Relaxed crystal structures

Fe7GaN2 (Fm-3m), relaxed in r2SCAN:
{"group": "Fm-3m", "cell": {"a": 7.591}, "sites": [["Fe", "4a", 0, 0, 0], ["Fe", "24d", 0, 0.25, 0.25], ["Ga", "4b", 0.5, 0.5, 0.5], ["N", "8c", 0.25, 0.25, 0.25]]}

Fe6AuGa (R-3m), relaxed in r2SCAN:
{"group": "R-3m", "cell": {"a": 8.417, "c": 5.072}, "sites": [["Ga", "3a", 0, 0, 0], ["Au", "3b", 0, 0, 0.5], ["Fe", "9e", 0.5, 0, 0], ["Fe", "9d", 0.5, 0, 0.5]]}

Fe6Rh2N (I4/mmm), relaxed in r2SCAN:
{"group": "I4/mmm", "cell": {"a": 5.692, "c": 6.746}, "sites": [["N", "2a", 0, 0, 0], ["Rh", "4e", 0, 0, 0.2979], ["Fe", "8h", 0.239, 0.239, 0], ["Fe", "4d", 0, 0.5, 0.25]]}

Fe7Pt2Ga (Cmmm), relaxed in r2SCAN:
{"group": "Cmmm", "cell": {"a": 3.666, "b": 18.638, "c": 3.791}, "sites": [["Ga", "2a", 0, 0, 0], ["Fe", "2c", 0.5, 0, 0.5], ["Fe", "4i", 0, 0.4055, 0], ["Fe", "4j", 0, 0.0955, 0.5], ["Pt", "4i", 0, 0.1955, 0], ["Fe", "4j", 0, 0.3001, 0.5]]}

Fe6Rh2N (P4mm), relaxed in r2SCAN:
{"group": "P4mm", "cell": {"a": 2.921, "c": 12.764}, "sites": [["Fe", "1a", 0, 0, 0], ["Fe", "1a", 0, 0, 0.2208], ["Fe", "1a", 0, 0, 0.4603], ["Fe", "1a", 0, 0, 0.7567], ["Fe", "1b", 0.5, 0.5, 0.1096], ["Fe", "1b", 0.5, 0.5, 0.5838], ["Rh", "1b", 0.5, 0.5, 0.3402], ["Rh", "1b", 0.5, 0.5, 0.8783], ["N", "1a", 0, 0, 0.6127]]}

Fe6Rh2N (Cmmm), relaxed in r2SCAN:
{"group": "Cmmm", "cell": {"a": 6.797, "b": 11.497, "c": 2.773}, "sites": [["N", "2a", 0, 0, 0], ["Rh", "4g", 0.2939, 0, 0], ["Fe", "4e", 0.25, 0.25, 0], ["Fe", "4j", 0, 0.1253, 0.5], ["Fe", "4j", 0, 0.3607, 0.5]]}

Fe6Rh2N (I4/mmm), relaxed in r2SCAN:
{"group": "I4/mmm", "cell": {"a": 4.029, "c": 13.397}, "sites": [["N", "2a", 0, 0, 0], ["Fe", "4c", 0, 0.5, 0], ["Rh", "4d", 0, 0.5, 0.25], ["Fe", "4e", 0, 0, 0.1378], ["Fe", "4e", 0, 0, 0.3772]]}

Fe6Rh2N (Cmmm), relaxed in r2SCAN:
{"group": "Cmmm", "cell": {"a": 6.361, "b": 11.969, "c": 2.892}, "sites": [["N", "2a", 0, 0, 0], ["Fe", "4g", 0.2911, 0, 0], ["Fe", "4e", 0.25, 0.25, 0], ["Fe", "4j", 0, 0.1236, 0.5], ["Rh", "4j", 0, 0.3639, 0.5]]}
